Relaxed structures from a DFT study of these cases, among others:
- the reaction Zn(C2H5)* + F* + C2H6(g) → Zn(C2H5)2* + HF(g) at a top Zn atom (originally bonded to 5 F) on ZnF2(110)
- the reaction Zn(C2H5)2* → Zn vacancy + Zn(C2H5)2(g) at a top Zn atom (originally bonded to 5 F) on ZnF2(110)
- the reaction Zn* + 2 F* → Zn vacancy + ZnF2(g) at a top Zn atom (originally bonded to 5 F) on ZnF2(110)
- the reaction Zn* + 2 F* + 2 C2H6(g) → Zn vacancy + Zn(C2H5)2(g) + 2 HF(g) at a top Zn atom (originally bonded to 5 F) on ZnF2(110)
- the vacancy left by removing a top Zn atom (originally bonded to 5 F) and 2 F on ZnF2(110)
- the etch reaction ZnF2(s) + 2 C2H6(g) → Zn(C2H5)2(g) + 2 HF(g) of bulk ZnF2 (P42/mnm)
- the reaction Zn(C2H5)* + F* + Zn(C2H5)2(g) → Zn(C2H5)2* + ZnF(C2H5)(g) at a top Zn atom (originally bonded to 5 F) on ZnF2(110)
- the reaction Zn* + 2 F* + Zn(C2H5)2(g) → Zn vacancy + 2 ZnF(C2H5)(g) at a top Zn atom (originally bonded to 5 F) on ZnF2(110)

They can include metastable forms and reference structures, such as a clean host or a free molecule. Learned potentials proposed many of the starting structures, and made any amorphous part.

A slab (C4F94H10Zn48), relaxed in r2SCAN+rVV10 with the first 40 atoms held:
156
Lattice="13.2354 0 0 6.6177 12.4841 0 0 0 30" pbc="T T F"
F 0.038 0 6
F 6.654 0 6
F 6.655 3.121 6
F 13.273 3.121 6
F 6.655 6.242 6
F 13.272 6.242 6
F 6.656 9.364 6
F 13.272 9.363 6
F 4.474 1.561 6.997
F 11.092 1.561 6.997
F 4.474 4.682 6.997
F 11.091 4.682 6.997
F 4.474 7.803 6.997
F 11.091 7.803 6.997
F 11.091 10.924 6.997
F 17.709 10.924 6.997
Zn 6.56 1.561 7.133
Zn 13.178 1.561 7.133
Zn 6.56 4.682 7.133
Zn 13.178 4.682 7.133
Zn 6.56 7.803 7.133
Zn 13.178 7.803 7.133
Zn 6.56 10.924 7.133
Zn 13.178 10.924 7.133
F 2.024 1.561 7.246
F 8.642 1.561 7.245
F 8.642 4.682 7.246
F 15.259 4.682 7.246
F 8.642 7.803 7.246
F 15.259 7.803 7.245
F 8.642 10.924 7.246
F 15.259 10.924 7.246
Zn 3.267 0 7.312
Zn 9.885 0 7.311
Zn 3.267 3.121 7.311
Zn 9.884 3.121 7.311
Zn 9.884 6.242 7.312
Zn 16.502 6.242 7.311
Zn 9.884 9.363 7.312
Zn 16.502 9.363 7.311
F 6.437 3.126 8.536
F 6.434 9.34 8.537
F 19.681 12.478 8.524
F 13.093 3.128 8.554
F 13.101 6.25 8.561
F 6.454 6.272 8.556
F 13.086 9.363 8.555
F 13.069 12.471 8.551
F 10.03 0.026 9.263
F 3.428 3.122 9.264
F 10 3.177 9.286
F 3.475 6.258 9.272
F 9.957 6.27 9.278
F 9.946 9.289 9.301
F 16.702 9.351 9.273
F 10.009 12.449 9.264
F 7.933 1.506 10.4
F 1.339 1.595 10.372
F 7.896 4.637 10.449
F 14.593 4.71 10.425
F 14.597 7.801 10.429
F 14.57 10.907 10.412
F 7.903 10.952 10.415
Zn 13.232 0.067 10.484
Zn 6.622 3.061 10.507
Zn 6.642 6.186 10.505
Zn 6.59 9.423 10.471
Zn 16.538 10.942 10.539
Zn 3.31 1.549 10.553
F 5.289 1.517 10.632
Zn 9.922 1.603 10.574
F 11.916 1.603 10.641
Zn 13.244 3.157 10.559
Zn 3.323 4.678 10.557
Zn 13.237 6.252 10.572
Zn 16.564 7.803 10.57
Zn 13.242 9.348 10.551
Zn 9.914 10.879 10.561
F 18.531 10.971 10.629
Zn 13.227 12.447 10.554
F 5.312 4.661 10.685
Zn 9.93 4.726 10.703
F 11.94 4.699 10.68
F 7.826 7.83 10.704
Zn 9.936 7.761 10.739
F 11.94 7.808 10.684
F 11.907 10.893 10.677
F 5.338 7.792 10.849
F 9.811 12.475 11.833
F 16.486 12.467 11.85
F 3.285 3.125 11.867
F 9.746 3.088 11.89
F 3.309 6.244 11.874
F 9.693 6.236 11.874
F 9.698 9.414 11.904
F 16.544 9.372 11.871
F 0.178 0.154 12.469
F 6.722 2.919 12.506
F 13.527 3.129 12.535
F 13.506 9.374 12.532
F 6.578 9.627 12.547
F 6.673 6.033 12.637
F 13.531 6.266 12.568
F 13.384 12.422 12.564
Zn 6.692 7.823 13.256
F 11.228 7.957 13.613
F 11.344 4.495 13.719
Zn 10.011 0.026 13.806
F 11.266 1.514 13.773
Zn 3.371 3.108 13.824
Zn 6.735 4.385 13.837
Zn 3.407 6.232 13.816
Zn 16.601 9.371 13.818
Zn 6.708 11.172 13.783
Zn 9.995 12.461 13.783
F 4.611 1.545 13.866
Zn 9.952 3.226 13.901
Zn 13.147 7.774 13.924
Zn 9.906 9.271 13.925
F 11.185 10.911 13.895
Zn 6.705 1.428 14.033
Zn 13.305 1.671 13.976
F 4.709 4.728 14.012
Zn 13.252 4.717 13.982
F 4.836 7.803 13.966
Zn 13.285 10.853 13.959
F 17.928 10.851 14.048
F 2.169 1.532 14.117
F 8.771 1.543 14.145
F 15.455 4.68 14.119
F 8.671 10.982 14.105
F 15.444 10.958 14.097
F 15.544 7.789 14.183
F 8.198 8.321 14.24
F 8.577 4.548 14.259
F 13.196 0.049 15.096
F 6.457 3.004 15.149
F 13.365 9.301 15.099
F 13.42 3.167 15.157
F 13.167 6.272 15.16
F 13.209 12.367 15.16
H 11.068 2.912 15.637
H 11.167 8.965 15.735
H 9.133 7.245 15.922
H 9.565 9.645 16.236
H 9.527 3.239 16.514
C 10.368 8.927 16.485
C 10.596 3.025 16.622
C 9.83 7.518 16.72
Zn 10.919 5.921 16.851
H 10.678 2.033 17.082
H 12.432 3.914 17.321
C 11.361 4.112 17.385
H 10.848 9.348 17.371
H 9.227 7.517 17.637
H 11.093 4.056 18.447

A slab (C4F94H10Zn48), relaxed in r2SCAN+rVV10 with the first 40 atoms held:
156
Lattice="13.2354 0 0 6.6177 12.4841 0 0 0 30" pbc="T T F"
F 0.038 0 6
F 6.654 0 6
F 6.655 3.121 6
F 13.273 3.121 6
F 6.655 6.242 6
F 13.272 6.242 6
F 6.656 9.364 6
F 13.272 9.363 6
F 4.474 1.561 6.997
F 11.092 1.561 6.997
F 4.474 4.682 6.997
F 11.091 4.682 6.997
F 4.474 7.803 6.997
F 11.091 7.803 6.997
F 11.091 10.924 6.997
F 17.709 10.924 6.997
Zn 6.56 1.561 7.133
Zn 13.178 1.561 7.133
Zn 6.56 4.682 7.133
Zn 13.178 4.682 7.133
Zn 6.56 7.803 7.133
Zn 13.178 7.803 7.133
Zn 6.56 10.924 7.133
Zn 13.178 10.924 7.133
F 2.024 1.561 7.246
F 8.642 1.561 7.245
F 8.642 4.682 7.246
F 15.259 4.682 7.246
F 8.642 7.803 7.246
F 15.259 7.803 7.245
F 8.642 10.924 7.246
F 15.259 10.924 7.246
Zn 3.267 0 7.312
Zn 9.885 0 7.311
Zn 3.267 3.121 7.311
Zn 9.884 3.121 7.311
Zn 9.884 6.242 7.312
Zn 16.502 6.242 7.311
Zn 9.884 9.363 7.312
Zn 16.502 9.363 7.311
F 6.436 3.125 8.533
F 6.437 9.344 8.538
F 19.676 12.477 8.527
F 13.094 3.125 8.554
F 13.106 6.247 8.558
F 6.452 6.268 8.553
F 13.089 9.366 8.552
F 13.065 12.47 8.551
F 10.038 0.024 9.264
F 3.421 3.12 9.266
F 9.997 3.179 9.287
F 3.466 6.255 9.27
F 9.963 6.262 9.276
F 9.951 9.293 9.297
F 16.697 9.358 9.272
F 10.003 12.451 9.265
F 7.929 1.506 10.397
F 1.336 1.59 10.376
F 14.592 4.706 10.428
F 14.599 7.801 10.423
F 14.572 10.916 10.403
F 7.898 10.954 10.417
Zn 13.226 0.063 10.488
Zn 6.617 3.06 10.5
F 7.89 4.638 10.46
Zn 6.638 6.192 10.504
Zn 6.595 9.415 10.48
Zn 13.249 9.352 10.546
Zn 16.541 10.942 10.546
Zn 3.305 1.547 10.56
F 5.282 1.513 10.618
Zn 9.919 1.603 10.571
F 11.915 1.602 10.643
Zn 13.242 3.155 10.56
Zn 3.321 4.677 10.557
Zn 13.24 6.252 10.567
Zn 16.566 7.805 10.566
Zn 9.91 10.885 10.557
Zn 13.222 12.447 10.556
F 5.308 4.663 10.677
Zn 9.928 4.724 10.716
F 11.942 4.701 10.678
F 7.828 7.826 10.679
Zn 9.942 7.76 10.723
F 11.947 7.811 10.658
F 11.903 10.889 10.678
F 18.535 10.959 10.655
F 5.332 7.802 10.819
F 9.809 12.473 11.844
F 3.285 3.125 11.873
F 9.747 3.08 11.89
F 3.314 6.247 11.873
F 9.681 6.247 11.864
F 9.66 9.415 11.885
F 16.543 9.37 11.874
F 16.491 12.47 11.852
F 0.171 0.152 12.476
F 6.681 2.907 12.492
F 13.536 3.12 12.537
F 13.544 9.396 12.521
F 6.63 6.061 12.628
F 13.561 6.27 12.566
F 6.626 9.593 12.58
F 13.373 12.422 12.564
Zn 6.731 7.814 13.338
F 11.274 7.97 13.462
F 11.341 4.528 13.631
Zn 10.002 0.043 13.807
F 11.258 1.529 13.815
Zn 3.351 3.099 13.829
Zn 6.704 4.39 13.8
Zn 3.404 6.234 13.813
Zn 16.603 9.38 13.82
Zn 6.714 11.169 13.787
Zn 9.984 12.442 13.798
F 4.592 1.537 13.89
Zn 9.945 3.266 13.906
Zn 13.166 7.8 13.892
Zn 9.919 9.231 13.876
F 11.179 10.891 13.897
Zn 6.697 1.434 14.034
Zn 13.295 1.673 13.991
F 4.689 4.725 14.009
Zn 13.24 4.718 13.953
F 4.844 7.808 13.983
Zn 13.28 10.859 13.965
F 17.936 10.854 14.026
F 2.153 1.523 14.125
F 8.759 1.563 14.125
F 8.552 4.606 14.13
F 15.439 4.682 14.124
F 8.674 10.94 14.115
F 15.453 10.968 14.106
F 15.543 7.792 14.177
F 8.272 8.224 14.31
F 13.205 0.044 15.101
F 6.468 3.024 15.134
F 13.09 6.288 15.142
F 13.367 9.301 15.09
F 13.365 3.189 15.158
F 13.211 12.375 15.161
H 11.028 3.041 15.644
H 10.656 8.761 15.63
H 9.376 3.597 16.184
C 10.4 3.354 16.492
Zn 11.079 6.337 16.478
C 10.677 8.252 16.615
H 8.516 8.099 16.903
H 10.327 2.456 17.116
H 11.529 8.746 17.096
C 11.096 4.521 17.194
H 12.142 4.25 17.367
C 9.388 8.537 17.392
H 9.194 9.608 17.516
H 10.647 4.638 18.189
H 9.443 8.107 18.395

A slab (C4F94H10Zn48), relaxed in r2SCAN+rVV10 with the first 40 atoms held:
156
Lattice="13.2354 0 0 6.6177 12.4841 0 0 0 30" pbc="T T F"
F 0.038 0 6
F 6.654 0 6
F 6.655 3.121 6
F 13.273 3.121 6
F 6.655 6.242 6
F 13.272 6.242 6
F 6.656 9.364 6
F 13.272 9.363 6
F 4.474 1.561 6.997
F 11.092 1.561 6.997
F 4.474 4.682 6.997
F 11.091 4.682 6.997
F 4.474 7.803 6.997
F 11.091 7.803 6.997
F 11.091 10.924 6.997
F 17.709 10.924 6.997
Zn 6.56 1.561 7.133
Zn 13.178 1.561 7.133
Zn 6.56 4.682 7.133
Zn 13.178 4.682 7.133
Zn 6.56 7.803 7.133
Zn 13.178 7.803 7.133
Zn 6.56 10.924 7.133
Zn 13.178 10.924 7.133
F 2.024 1.561 7.246
F 8.642 1.561 7.245
F 8.642 4.682 7.246
F 15.259 4.682 7.246
F 8.642 7.803 7.246
F 15.259 7.803 7.245
F 8.642 10.924 7.246
F 15.259 10.924 7.246
Zn 3.267 0 7.312
Zn 9.885 0 7.311
Zn 3.267 3.121 7.311
Zn 9.884 3.121 7.311
Zn 9.884 6.242 7.312
Zn 16.502 6.242 7.311
Zn 9.884 9.363 7.312
Zn 16.502 9.363 7.311
F 6.474 3.132 8.542
F 6.457 9.34 8.534
F 13.096 9.359 8.548
F 19.711 12.473 8.526
F 13.096 3.132 8.551
F 13.103 6.249 8.556
F 6.476 6.267 8.555
F 13.102 12.475 8.552
F 9.982 0.045 9.262
F 3.384 3.128 9.265
F 9.936 3.173 9.327
F 9.9 6.218 9.292
F 3.423 6.26 9.273
F 9.908 9.301 9.279
F 16.667 9.349 9.267
F 9.954 12.464 9.262
F 1.322 1.605 10.42
Zn 13.219 0.059 10.488
F 5.261 1.512 10.549
F 7.915 1.518 10.516
Zn 6.594 3.067 10.514
F 14.564 4.708 10.465
Zn 6.61 6.196 10.506
F 14.572 7.812 10.458
Zn 6.575 9.411 10.478
F 7.901 10.934 10.474
Zn 9.904 10.901 10.541
F 14.544 10.894 10.474
Zn 16.527 10.938 10.506
Zn 3.289 1.558 10.562
F 11.907 1.589 10.594
Zn 13.198 3.158 10.553
F 7.888 4.65 10.586
Zn 3.295 4.68 10.561
F 5.283 4.673 10.608
Zn 13.21 6.255 10.558
Zn 9.905 7.746 10.623
F 11.91 7.809 10.628
Zn 16.539 7.802 10.573
Zn 13.213 9.348 10.551
F 11.883 10.887 10.586
F 18.531 10.954 10.589
Zn 13.207 12.449 10.56
Zn 9.91 1.621 10.655
F 11.904 4.714 10.662
F 7.825 7.826 10.706
F 5.311 7.809 10.773
Zn 9.903 4.701 10.853
F 16.546 12.413 11.817
F 3.3 3.128 11.877
F 3.317 6.247 11.885
F 9.799 6.331 11.93
F 9.807 9.388 11.853
F 16.543 9.364 11.869
F 9.854 12.474 11.851
F 9.925 3.076 12.028
F 0.163 0.141 12.465
F 6.469 2.942 12.494
F 13.379 3.163 12.54
F 6.487 6.104 12.605
F 13.441 6.308 12.55
F 13.308 9.334 12.562
F 6.516 9.599 12.577
F 13.152 12.358 12.558
Zn 6.629 7.829 13.365
F 8.589 1.364 13.732
F 8.562 4.731 13.666
F 11.237 4.82 13.743
F 11.28 1.351 13.785
Zn 3.35 3.115 13.835
Zn 6.694 4.428 13.794
Zn 3.368 6.226 13.833
Zn 9.882 9.33 13.808
Zn 16.571 9.352 13.818
Zn 6.631 11.179 13.78
Zn 9.924 12.476 13.808
Zn 16.556 12.461 13.786
Zn 13.234 4.725 13.937
Zn 6.636 1.429 14.012
F 4.545 1.543 14.015
F 2.098 1.561 14.048
Zn 13.24 1.655 14.006
F 4.773 7.813 14.044
F 11.08 7.837 13.978
Zn 13.149 7.789 13.971
F 11.105 10.896 14.009
Zn 13.23 10.867 13.995
F 15.37 10.897 14.049
F 8.619 10.962 14.038
F 4.66 4.729 14.086
F 15.405 4.673 14.062
F 15.475 7.781 14.14
F 17.883 10.82 14.1
Zn 9.916 3.111 14.175
F 8.261 8.293 14.153
Zn 10.028 6.022 14.663
F 0.028 0.02 15.126
F 6.572 3.048 15.109
F 13.331 3.197 15.12
F 13.227 6.258 15.126
F 13.275 9.317 15.13
F 13.175 12.385 15.178
H 7.06 6.562 15.377
C 9.757 2.917 16.13
H 7.416 5.051 16.232
H 9.469 1.873 16.311
C 7.575 6.133 16.256
C 9.061 6.491 16.29
H 8.872 3.495 16.41
H 9.187 7.558 16.488
H 11.321 4.291 16.82
H 11.784 2.611 16.874
C 10.941 3.286 17.02
H 9.53 5.965 17.125
H 7.027 6.512 17.125
H 10.667 3.25 18.081

A slab (C4F94H10Zn48), relaxed in r2SCAN+rVV10 with the first 40 atoms held:
156
Lattice="13.2354 0 0 6.6177 12.4841 0 0 0 30" pbc="T T F"
F 0.038 0 6
F 6.654 0 6
F 6.655 3.121 6
F 13.273 3.121 6
F 6.655 6.242 6
F 13.272 6.242 6
F 6.656 9.364 6
F 13.272 9.363 6
F 4.474 1.561 6.997
F 11.092 1.561 6.997
F 4.474 4.682 6.997
F 11.091 4.682 6.997
F 4.474 7.803 6.997
F 11.091 7.803 6.997
F 11.091 10.924 6.997
F 17.709 10.924 6.997
Zn 6.56 1.561 7.133
Zn 13.178 1.561 7.133
Zn 6.56 4.682 7.133
Zn 13.178 4.682 7.133
Zn 6.56 7.803 7.133
Zn 13.178 7.803 7.133
Zn 6.56 10.924 7.133
Zn 13.178 10.924 7.133
F 2.024 1.561 7.246
F 8.642 1.561 7.245
F 8.642 4.682 7.246
F 15.259 4.682 7.246
F 8.642 7.803 7.246
F 15.259 7.803 7.245
F 8.642 10.924 7.246
F 15.259 10.924 7.246
Zn 3.267 0 7.312
Zn 9.885 0 7.311
Zn 3.267 3.121 7.311
Zn 9.884 3.121 7.311
Zn 9.884 6.242 7.312
Zn 16.502 6.242 7.311
Zn 9.884 9.363 7.312
Zn 16.502 9.363 7.311
F 13.089 3.126 8.542
F 13.091 6.239 8.546
F 19.684 12.477 8.52
F 6.458 3.116 8.558
F 6.462 6.252 8.552
F 6.447 9.367 8.556
F 13.096 9.372 8.556
F 13.097 12.483 8.559
F 10.039 0.022 9.267
F 3.373 3.128 9.263
F 10.012 3.169 9.291
F 9.988 6.23 9.273
F 3.387 6.25 9.271
F 9.969 9.326 9.297
F 16.648 9.366 9.267
F 9.968 12.439 9.269
F 1.314 1.587 10.406
F 14.561 7.816 10.447
Zn 0.006 0.002 10.454
Zn 3.304 1.55 10.526
F 7.949 1.566 10.488
Zn 13.238 3.142 10.522
F 7.916 4.636 10.49
F 14.554 4.708 10.489
Zn 6.627 6.212 10.521
Zn 13.196 6.28 10.52
F 7.883 7.822 10.537
F 7.902 10.895 10.488
F 14.557 10.922 10.45
Zn 16.539 10.929 10.54
Zn 6.622 0.001 10.559
F 5.276 1.529 10.612
Zn 9.944 1.599 10.571
Zn 6.594 3.102 10.567
Zn 3.303 4.689 10.566
F 5.275 4.676 10.621
F 11.919 7.846 10.633
Zn 16.534 7.802 10.568
Zn 6.586 9.351 10.551
Zn 13.222 9.378 10.565
Zn 9.915 10.879 10.603
F 11.955 1.567 10.65
Zn 9.911 4.718 10.724
F 11.958 4.679 10.719
F 5.285 7.806 10.695
Zn 9.913 7.758 10.676
F 11.9 10.935 10.676
F 18.538 10.917 10.69
F 3.148 0.032 11.841
F 16.486 12.459 11.836
F 3.227 3.114 11.85
F 10.06 3.07 11.909
F 16.481 6.247 11.89
F 9.885 6.259 11.888
F 9.746 9.375 11.929
F 16.488 9.368 11.865
F 0.158 0.045 12.436
F 6.648 6.18 12.512
F 13.344 6.351 12.524
F 6.761 0.006 12.559
F 6.525 3.028 12.564
F 13.509 3.131 12.595
F 13.369 9.384 12.574
F 6.6 9.393 12.707
F 8.653 4.385 13.697
Zn 3.289 0.058 13.796
F 11.235 1.371 13.824
Zn 13.208 1.567 13.77
Zn 3.337 3.151 13.796
Zn 13.266 4.851 13.786
Zn 3.368 6.255 13.845
Zn 6.728 7.643 13.823
Zn 16.538 9.329 13.814
F 11.15 10.999 13.768
Zn 6.654 11.05 13.778
Zn 16.524 12.435 13.792
Zn 10.037 3.139 13.939
Zn 9.871 9.379 13.934
F 4.503 1.569 13.982
Zn 6.673 1.553 14.008
Zn 6.749 4.596 14.001
F 4.545 4.703 13.975
F 4.653 7.855 14.024
Zn 13.132 7.885 14.045
F 17.879 10.838 14.039
Zn 13.217 10.939 13.96
F 8.762 1.519 14.13
F 2.001 1.675 14.14
F 15.281 4.671 14.122
F 15.373 7.758 14.117
F 11.169 8.022 14.091
F 15.373 10.898 14.074
F 8.639 11.073 14.079
F 11.853 3.713 14.418
F 8.266 8.503 14.573
F 13.206 0.063 15.014
H 10.296 5.589 15.051
F 6.566 6.205 15.084
F 13.181 6.248 15.103
F 13.168 12.474 15.127
F 6.525 3.081 15.177
F 13.35 9.437 15.17
H 10.973 10.074 15.849
H 8.806 5.772 15.928
H 9.572 3.368 16.087
C 9.871 5.558 16.059
C 10.041 4.181 16.69
H 9.389 9.907 16.662
H 11.085 3.905 16.841
C 10.468 10.014 16.819
Zn 10.606 7.139 16.869
H 10.629 10.993 17.285
C 11.063 8.856 17.629
H 9.531 4.104 17.653
H 12.147 8.978 17.691
H 10.684 8.891 18.656

A slab (C4F94H10Zn48), relaxed in r2SCAN+rVV10 with the first 40 atoms held:
156
Lattice="13.2354 0 0 6.6177 12.4841 0 0 0 30" pbc="T T F"
F 0.038 0 6
F 6.654 0 6
F 6.655 3.121 6
F 13.273 3.121 6
F 6.655 6.242 6
F 13.272 6.242 6
F 6.656 9.364 6
F 13.272 9.363 6
F 4.474 1.561 6.997
F 11.092 1.561 6.997
F 4.474 4.682 6.997
F 11.091 4.682 6.997
F 4.474 7.803 6.997
F 11.091 7.803 6.997
F 11.091 10.924 6.997
F 17.709 10.924 6.997
Zn 6.56 1.561 7.133
Zn 13.178 1.561 7.133
Zn 6.56 4.682 7.133
Zn 13.178 4.682 7.133
Zn 6.56 7.803 7.133
Zn 13.178 7.803 7.133
Zn 6.56 10.924 7.133
Zn 13.178 10.924 7.133
F 2.024 1.561 7.246
F 8.642 1.561 7.245
F 8.642 4.682 7.246
F 15.259 4.682 7.246
F 8.642 7.803 7.246
F 15.259 7.803 7.245
F 8.642 10.924 7.246
F 15.259 10.924 7.246
Zn 3.267 0 7.312
Zn 9.885 0 7.311
Zn 3.267 3.121 7.311
Zn 9.884 3.121 7.311
Zn 9.884 6.242 7.312
Zn 16.502 6.242 7.311
Zn 9.884 9.363 7.312
Zn 16.502 9.363 7.311
F 13.089 3.12 8.536
F 13.089 6.249 8.531
F 13.088 9.372 8.548
F 13.093 12.475 8.542
F 19.698 12.482 8.536
F 6.456 3.124 8.559
F 6.473 6.243 8.57
F 6.455 9.364 8.561
F 9.996 0.026 9.268
F 3.359 3.129 9.264
F 10 3.171 9.294
F 3.338 6.249 9.272
F 10.01 6.227 9.276
F 10.016 9.324 9.295
F 16.581 9.364 9.268
F 10.007 12.439 9.267
F 1.308 1.557 10.435
Zn 6.626 0.045 10.504
Zn 3.296 1.551 10.526
F 7.937 1.608 10.456
Zn 13.225 3.104 10.51
F 14.538 4.683 10.477
Zn 13.185 6.245 10.48
F 7.917 7.808 10.509
F 14.528 7.821 10.506
Zn 13.214 9.383 10.534
F 7.937 10.891 10.453
F 14.525 10.914 10.488
Zn 16.53 10.929 10.54
Zn 6.622 12.444 10.502
F 5.27 1.555 10.583
Zn 9.935 1.603 10.579
Zn 6.581 3.139 10.571
Zn 3.29 4.688 10.566
F 5.26 4.708 10.637
F 7.912 4.672 10.55
Zn 6.614 6.248 10.586
F 5.257 7.8 10.639
Zn 16.522 7.803 10.568
Zn 6.594 9.346 10.573
Zn 9.927 10.881 10.597
F 18.507 10.914 10.628
F 11.942 1.531 10.667
F 11.954 4.649 10.676
Zn 9.908 4.716 10.741
Zn 9.914 7.751 10.672
F 11.949 7.848 10.679
F 11.931 10.947 10.727
F 3.176 0.031 11.836
F 16.362 12.458 11.825
F 3.225 3.117 11.854
F 10.062 3.068 11.921
F 16.395 6.246 11.886
F 10.011 6.261 11.9
F 9.933 9.372 11.929
F 16.437 9.364 11.865
F 6.754 0.126 12.495
F 13.297 6.25 12.489
F 6.727 12.413 12.491
F 6.483 3.073 12.563
F 13.461 3.08 12.57
F 6.597 6.291 12.592
F 6.634 9.379 12.576
F 13.331 9.405 12.678
Zn 13.104 1.5 13.736
F 8.652 4.385 13.675
Zn 13.131 11.072 13.728
Zn 3.14 0.086 13.794
F 11.118 1.328 13.791
Zn 3.357 3.155 13.8
Zn 13.244 4.731 13.795
Zn 16.513 6.251 13.836
Zn 16.559 9.331 13.814
Zn 16.347 12.414 13.782
Zn 13.169 7.736 13.852
Zn 9.974 9.4 13.931
F 17.684 10.94 13.947
F 11.14 11.106 13.853
F 4.471 1.545 14.006
Zn 6.602 1.631 14.038
Zn 10.006 3.108 13.97
F 4.514 4.729 13.992
Zn 6.748 4.715 13.964
F 4.493 7.773 14.023
Zn 6.763 7.82 14.031
Zn 6.575 10.924 14.003
F 8.644 10.996 14.019
F 1.966 1.706 14.103
F 15.252 4.666 14.103
F 15.211 7.826 14.102
F 15.178 10.796 14.11
F 8.662 1.517 14.156
F 8.73 8.022 14.209
F 11.88 3.581 14.469
F 11.645 8.631 14.572
F 13.193 0.105 15.05
F 13.158 6.209 15.026
H 10.148 5.496 15.051
F 6.385 9.392 15.134
F 13.187 12.439 15.063
F 6.451 3.18 15.154
F 6.727 6.244 15.172
H 10.095 3.135 16.091
C 10.073 5.36 16.136
H 9.091 9.979 16.061
H 8.463 3.852 16.184
C 9.499 3.991 16.494
H 11.093 5.451 16.52
Zn 9.071 6.911 16.719
C 9.21 9.775 17.133
H 7.356 8.678 17.291
H 10.28 9.674 17.335
C 8.41 8.532 17.537
H 9.531 3.805 17.571
H 8.867 10.684 17.639
H 8.461 8.409 18.625
